Relaxed structures: Fm-3m Pt(110) on P63/m Nb3Se4(10-10)

6 cells of Pt(110) on 2 of Nb3Se4(10-10), with [1-1-1] along [0001]; the film is strained by +4.4% and +1.8% in the plane and −2.7% along its normal. The learned potential PET-MAD placed the film on the substrate, for up to three pairs of terminations. DFT then relaxed up to 6 Å on each side of the interface, with the rest of the substrate held and the rest of the film rigid, and the same atoms of each slab alone.

The interface (Nb24Pt54Se32), relaxed in r2SCAN+rVV10:
110
Lattice="6.9392 0 0 0 10.063 0 0 0 43.2" pbc="T T F"
Se 0.869 1.86 7.568
Se 4.339 1.86 7.568
Se 2.605 4.972 7.892
Se 6.075 4.972 7.892
Se 2.605 8.7 8.091
Se 6.074 8.7 8.091
Nb 0.871 6.86 8.645
Nb 4.34 6.86 8.645
Nb 2.603 1.245 9.359
Nb 6.073 1.245 9.359
Nb 0.866 3.576 9.498
Nb 4.336 3.576 9.498
Nb 2.603 7.922 10.615
Nb 6.073 7.922 10.615
Se 0.869 9.981 10.941
Se 4.339 9.981 10.941
Se 0.869 6.017 11.027
Se 4.338 6.017 11.027
Se 2.602 2.945 11.314
Se 6.071 2.945 11.314
Nb 2.602 0.666 12.916
Nb 6.072 0.666 12.916
Se 2.602 8.146 13.321
Se 6.072 8.146 13.321
Se 0.867 1.917 14.366
Se 4.337 1.917 14.366
Nb 0.867 9.397 14.771
Nb 4.337 9.397 14.771
Se 0.867 7.041 16.279
Se 4.337 7.041 16.279
Se 2.602 0 16.748
Se 6.072 0 16.748
Se 2.602 3.927 16.802
Se 6.072 3.927 16.802
Nb 0.867 2.046 17.16
Nb 4.337 2.046 17.16
Nb 2.602 6.411 18.088
Nb 6.072 6.411 18.088
Nb 0.87 8.691 18.278
Nb 4.332 8.676 18.311
Nb 2.624 2.974 19.229
Nb 6.03 2.978 19.226
Se 0.86 1.126 19.608
Se 4.325 1.084 19.596
Se 0.889 4.994 19.608
Se 4.303 5.073 19.727
Se 2.569 8.066 20.11
Se 6.106 8.068 20.102
Nb 6.291 5.706 21.576
Nb 2.345 5.786 21.651
Se 5.964 3.127 21.969
Se 2.599 3.197 22.132
Se 4.38 6.982 22.764
Se 0.711 7.257 23.086
Nb 4.369 4.441 23.637
Nb 0.701 4.021 23.698
Pt 2.088 5.84 24.571
Pt 4 1.722 25.133
Pt 6.783 8.441 25.099
Pt 1.957 0.064 25.195
Pt 4.548 6.827 25.177
Pt 5.995 3.414 25.463
Pt 1.587 2.642 25.792
Pt 3.642 4.29 26.169
Pt 6.506 0.895 26.259
Pt 6.798 5.974 26.337
Pt 4.366 9.369 26.324
Pt 2.139 7.808 26.436
Pt 4.469 2.044 27.742
Pt 2.142 0.386 27.797
Pt 6.878 3.701 27.846
Pt 2.055 5.444 27.794
Pt 4.42 6.978 27.752
Pt 6.735 8.671 27.752
Pt 2.212 2.886 29.027
Pt 4.455 4.55 28.984
Pt 6.81 1.217 29.06
Pt 6.721 6.254 29.09
Pt 2.152 7.943 29.128
Pt 4.495 9.597 29.082
Pt 2.146 0.383 30.451
Pt 4.459 2.06 30.451
Pt 6.772 3.737 30.451
Pt 2.146 5.414 30.451
Pt 4.459 7.091 30.451
Pt 6.772 8.768 30.451
Pt 6.775 1.225 31.776
Pt 2.148 2.902 31.776
Pt 4.462 4.58 31.776
Pt 6.775 6.257 31.776
Pt 2.148 7.934 31.776
Pt 4.462 9.611 31.776
Pt 2.151 0.388 33.093
Pt 4.464 2.065 33.093
Pt 6.777 3.742 33.093
Pt 2.151 5.419 33.093
Pt 4.464 7.096 33.093
Pt 6.777 8.774 33.093
Pt 6.78 1.22 34.614
Pt 2.154 2.898 34.614
Pt 4.467 4.575 34.614
Pt 6.78 6.252 34.614
Pt 2.154 7.929 34.614
Pt 4.467 9.606 34.614
Pt 2.154 0.381 35.684
Pt 4.468 2.058 35.684
Pt 6.781 3.736 35.684
Pt 2.154 5.413 35.684
Pt 4.468 7.09 35.684
Pt 6.781 8.767 35.684

The strained slab of Fm-3m Pt(110) alone (Pt54), relaxed in r2SCAN+rVV10:
54
Lattice="6.9392 0 0 0 10.063 0 0 0 24" pbc="T T F"
Pt 4.068 1.637 6.782
Pt 6.38 3.314 6.782
Pt 1.755 4.991 6.781
Pt 4.071 6.668 6.781
Pt 6.385 8.345 6.782
Pt 1.757 10.023 6.782
Pt 6.427 0.86 7.811
Pt 1.799 2.537 7.81
Pt 4.113 4.214 7.811
Pt 6.428 5.891 7.812
Pt 1.804 7.569 7.813
Pt 4.116 9.246 7.812
Pt 2.018 0.246 9.361
Pt 4.331 1.923 9.361
Pt 6.643 3.6 9.361
Pt 2.016 5.277 9.361
Pt 4.33 6.954 9.361
Pt 6.644 8.631 9.361
Pt 6.67 1.135 10.612
Pt 2.044 2.812 10.612
Pt 4.356 4.489 10.612
Pt 6.669 6.166 10.613
Pt 2.044 7.844 10.613
Pt 4.357 9.521 10.613
Pt 2.019 0.318 12.003
Pt 4.332 1.995 12.003
Pt 6.645 3.672 12.003
Pt 2.019 5.349 12.003
Pt 4.332 7.026 12.003
Pt 6.645 8.703 12.003
Pt 6.647 1.16 13.329
Pt 2.021 2.837 13.329
Pt 4.334 4.514 13.329
Pt 6.647 6.192 13.329
Pt 2.021 7.869 13.329
Pt 4.334 9.546 13.329
Pt 2.023 0.323 14.646
Pt 4.337 2 14.646
Pt 6.65 3.677 14.646
Pt 2.023 5.354 14.646
Pt 4.337 7.031 14.646
Pt 6.65 8.708 14.646
Pt 6.652 1.155 16.166
Pt 2.026 2.833 16.166
Pt 4.339 4.51 16.166
Pt 6.652 6.187 16.166
Pt 2.026 7.864 16.166
Pt 4.339 9.541 16.166
Pt 2.027 0.316 17.237
Pt 4.34 1.993 17.237
Pt 6.653 3.671 17.237
Pt 2.027 5.348 17.237
Pt 4.34 7.025 17.237
Pt 6.653 8.702 17.237

The interface (Nb24Pt54Se32), relaxed in r2SCAN+rVV10:
110
Lattice="6.9392 0 0 0 10.063 0 0 0 43.2" pbc="T T F"
Nb 2.604 5.599 7.519
Nb 6.074 5.599 7.519
Se 2.607 3.124 7.671
Se 6.077 3.124 7.671
Se 0.867 7.002 8.799
Se 4.336 7.002 8.799
Nb 0.873 4.362 9.206
Nb 4.343 4.362 9.206
Se 0.868 2.028 10.722
Se 4.338 2.028 10.722
Se 2.605 5.046 11.199
Se 6.074 5.046 11.199
Se 2.602 8.973 11.266
Se 6.072 8.973 11.266
Nb 0.867 7.095 11.62
Nb 4.336 7.095 11.62
Nb 2.604 1.397 12.53
Nb 6.073 1.397 12.53
Nb 0.867 3.652 12.758
Nb 4.337 3.652 12.758
Nb 2.602 8.017 13.686
Nb 6.072 8.017 13.686
Se 0.867 6.136 14.044
Se 4.337 6.136 14.044
Se 0.867 0 14.098
Se 4.337 0 14.098
Se 2.602 3.022 14.567
Se 6.072 3.022 14.567
Nb 2.602 0.666 16.075
Nb 6.072 0.666 16.075
Se 2.602 8.146 16.48
Se 6.072 8.146 16.48
Se 0.867 1.917 17.525
Se 4.337 1.917 17.525
Nb 0.867 9.397 17.93
Nb 4.337 9.397 17.93
Se 0.856 7.016 19.415
Se 4.328 7.001 19.44
Se 2.612 0.014 19.901
Se 6.064 0.03 19.853
Se 2.596 3.875 20.009
Se 6.074 3.925 19.997
Nb 4.386 2.013 20.317
Nb 0.818 2.033 20.362
Nb 2.548 6.299 21.237
Nb 6.078 6.349 21.246
Nb 0.777 8.746 21.369
Nb 4.423 8.705 21.373
Nb 2.589 2.992 22.477
Nb 6.046 3.056 22.458
Se 0.918 1.032 22.788
Se 4.328 5.03 22.808
Se 4.353 1.144 22.875
Se 0.857 5.098 22.98
Se 2.614 8.08 22.984
Se 6.138 8.057 23.228
Pt 0.143 1.659 25.027
Pt 0.107 6.453 25.038
Pt 2.471 3.24 25.12
Pt 4.743 4.865 25.14
Pt 4.862 10.003 25.087
Pt 2.52 8.256 25.291
Pt 2.476 0.736 26.331
Pt 4.77 2.372 26.349
Pt 0.168 4.055 26.375
Pt 2.457 5.732 26.387
Pt 4.83 7.387 26.396
Pt 0.176 9.084 26.373
Pt 0.146 1.52 27.703
Pt 2.47 3.176 27.808
Pt 4.782 4.842 27.755
Pt 0.174 6.532 27.765
Pt 2.481 8.231 27.821
Pt 4.78 9.886 27.756
Pt 2.442 0.648 29.092
Pt 4.775 2.304 29.098
Pt 0.136 3.989 29.105
Pt 2.46 5.675 29.111
Pt 4.789 7.335 29.112
Pt 0.129 9.04 29.104
Pt 0.137 1.469 30.471
Pt 2.45 3.146 30.471
Pt 4.763 4.824 30.471
Pt 0.137 6.501 30.471
Pt 2.45 8.178 30.471
Pt 4.763 9.855 30.471
Pt 2.452 0.635 31.796
Pt 4.765 2.312 31.796
Pt 0.139 3.989 31.796
Pt 2.452 5.666 31.796
Pt 4.765 7.343 31.796
Pt 0.139 9.021 31.796
Pt 0.142 1.474 33.113
Pt 2.455 3.151 33.113
Pt 4.768 4.829 33.113
Pt 0.142 6.506 33.113
Pt 2.455 8.183 33.113
Pt 4.768 9.86 33.113
Pt 2.457 0.63 34.634
Pt 4.77 2.307 34.634
Pt 0.144 3.984 34.634
Pt 2.457 5.661 34.634
Pt 4.77 7.339 34.634
Pt 0.144 9.016 34.634
Pt 0.145 1.468 35.704
Pt 2.458 3.145 35.704
Pt 4.771 4.822 35.704
Pt 0.145 6.5 35.704
Pt 2.458 8.177 35.704
Pt 4.771 9.854 35.704
